Relaxed structures: Imma BaAg2(011) on Pm-3m Pd3Sn(111)

4 cells of BaAg2(011) on 4 of Pd3Sn(111), with [100] along [1-21]; the film is strained by −1.2% and −2.3% in the plane and +1.9% along its normal. The learned potential PET-MAD placed the film on the substrate, for up to three pairs of terminations. DFT then relaxed up to 6 Å on each side of the interface, with the rest of the substrate held and the rest of the film rigid, and the same atoms of each slab alone.

The interface (32 Ag, 16 Ba, 60 Pd and 20 Sn atoms), relaxed in r2SCAN+rVV10:
128
Lattice="0 9.781 0 -11.2941 0 0 0 0 34.56" pbc="T T F"
Sn -5.65 3.262 6.674
Sn -0.003 3.262 6.674
Sn -8.474 8.152 6.674
Sn -2.827 8.152 6.674
Pd -9.882 0.815 6.764
Pd -7.049 0.813 6.771
Pd -4.235 0.815 6.764
Pd -1.402 0.813 6.771
Pd -8.469 3.265 6.764
Pd -2.822 3.265 6.764
Pd -9.873 5.703 6.771
Pd -7.058 5.705 6.764
Pd -4.226 5.703 6.771
Pd -1.411 5.705 6.764
Pd -11.293 8.155 6.764
Pd -5.646 8.155 6.764
Pd -9.894 2.45 9.014
Pd -4.247 2.45 9.014
Pd -7.057 2.452 9.018
Pd -1.41 2.452 9.018
Sn -8.467 4.889 8.996
Pd -5.648 4.886 9.019
Sn -2.82 4.889 8.996
Pd -0.001 4.886 9.019
Pd -9.881 7.342 9.018
Pd -7.071 7.34 9.014
Pd -4.234 7.342 9.018
Pd -1.423 7.34 9.014
Sn -11.291 9.78 8.996
Pd -8.471 9.776 9.019
Sn -5.644 9.78 8.996
Pd -2.824 9.776 9.019
Sn -8.471 1.63 11.3
Pd -5.647 1.63 11.3
Sn -2.824 1.63 11.3
Pd 0 1.63 11.3
Pd -9.882 4.075 11.3
Pd -7.059 4.075 11.3
Pd -4.235 4.075 11.3
Pd -1.412 4.075 11.3
Pd -8.471 6.521 11.3
Sn -5.647 6.521 11.3
Pd -2.824 6.521 11.3
Sn 0 6.521 11.3
Pd -9.882 8.966 11.3
Pd -7.059 8.966 11.3
Pd -4.235 8.966 11.3
Pd -1.412 8.966 11.3
Pd -9.885 0.821 13.573
Pd -4.228 0.83 13.576
Pd -1.4 0.836 13.598
Pd -7.053 0.864 13.574
Pd -2.806 3.236 13.59
Pd -8.483 3.252 13.627
Sn -5.662 3.284 13.615
Sn 0 3.254 13.618
Pd -9.904 5.697 13.579
Pd -7.039 5.727 13.591
Pd -4.25 5.716 13.611
Pd -1.397 5.708 13.606
Sn -8.462 8.134 13.602
Sn -2.821 8.115 13.603
Pd -0.008 8.136 13.591
Pd -5.666 8.164 13.61
Sn -8.436 4.965 15.749
Pd -8.469 0.027 15.803
Sn -5.675 0.08 15.816
Sn -2.791 4.82 15.755
Pd -2.821 9.732 15.819
Sn -0.043 9.684 15.825
Pd -4.248 2.46 15.904
Pd -9.895 7.302 15.906
Pd -9.908 2.382 15.954
Pd -1.423 2.405 16.011
Pd -7.081 2.489 15.999
Pd -11.266 4.825 15.966
Pd -5.632 4.942 15.981
Pd -1.409 7.276 16.016
Pd -7.021 7.356 16.016
Pd -4.243 7.365 15.952
Ag -5.489 3.442 18.245
Ag -11.095 6.311 18.246
Ag -11.206 1.283 18.259
Ag -5.536 8.505 18.256
Ba -3.117 1.093 18.511
Ag -0.995 3.817 18.514
Ag -6.665 5.967 18.532
Ba -8.771 8.72 18.525
Ba -8.873 3.446 18.709
Ba -3.258 6.28 18.735
Ag -0.644 8.639 19.445
Ag -6.234 1.119 19.53
Ag -8.578 6.113 20.739
Ag -2.901 3.636 20.764
Ag -8.535 1.17 21.095
Ag -2.887 8.586 21.084
Ba -0.51 5.988 21.73
Ba -0.57 1.321 21.791
Ba -6.164 3.782 21.751
Ba -6.213 8.398 21.764
Ag -4.025 1.245 21.931
Ag -9.645 8.505 21.955
Ag -9.451 3.681 22.097
Ag -3.789 6.063 22.11
Ba -8.691 1.206 24.377
Ba -3.044 3.651 24.377
Ba -8.691 6.096 24.377
Ba -3.044 8.542 24.377
Ag -5.322 1.209 24.493
Ag -10.97 3.655 24.493
Ag -5.322 6.1 24.493
Ag -10.97 8.545 24.493
Ag -0.718 1.209 25.491
Ag -6.365 3.654 25.491
Ag -0.718 6.1 25.491
Ag -6.365 8.545 25.491
Ag -3.206 1.204 26.808
Ag -8.853 3.649 26.808
Ag -3.206 6.094 26.808
Ag -8.853 8.539 26.808
Ag -9.944 1.202 27.461
Ag -4.297 3.647 27.461
Ag -9.944 6.093 27.461
Ag -4.297 8.538 27.461
Ba -6.544 1.203 27.92
Ba -0.897 3.648 27.92
Ba -6.544 6.094 27.92
Ba -0.897 8.539 27.92

The strained slab of Imma BaAg2(011) alone (32 Ag and 16 Ba atoms), relaxed in r2SCAN+rVV10:
48
Lattice="0 9.781 0 -11.2941 0 0 0 0 23.04" pbc="T T F"
Ba -2.786 1.201 6.791
Ba -8.431 3.643 6.794
Ba -2.785 6.096 6.793
Ba -8.432 8.537 6.792
Ag -10.679 1.204 7.249
Ag -10.677 6.094 7.25
Ag -5.031 8.537 7.249
Ag -5.029 3.647 7.252
Ag -6.117 1.2 7.902
Ag -0.473 3.649 7.892
Ag -6.12 6.092 7.894
Ag -0.47 8.541 7.902
Ag -8.603 1.205 9.212
Ag -2.954 3.651 9.215
Ag -8.602 6.094 9.215
Ag -2.955 8.541 9.213
Ag -4 1.204 10.226
Ag -9.645 3.648 10.23
Ag -3.998 6.094 10.23
Ag -9.647 8.538 10.226
Ba -0.631 1.202 10.334
Ba -6.277 3.647 10.335
Ba -0.63 6.088 10.334
Ba -6.279 8.534 10.335
Ba -8.727 1.199 12.706
Ba -3.08 3.644 12.706
Ba -8.727 6.09 12.706
Ba -3.08 8.535 12.706
Ag -5.359 1.202 12.822
Ag -11.006 3.648 12.822
Ag -5.359 6.093 12.822
Ag -11.006 8.538 12.822
Ag -0.754 1.202 13.819
Ag -6.401 3.647 13.819
Ag -0.754 6.093 13.819
Ag -6.401 8.538 13.819
Ag -3.242 1.197 15.136
Ag -8.889 3.642 15.136
Ag -3.242 6.087 15.136
Ag -8.889 8.532 15.136
Ag -9.98 1.195 15.79
Ag -4.333 3.64 15.79
Ag -9.98 6.086 15.79
Ag -4.333 8.531 15.79
Ba -6.58 1.196 16.248
Ba -0.933 3.641 16.248
Ba -6.58 6.087 16.248
Ba -0.933 8.532 16.248
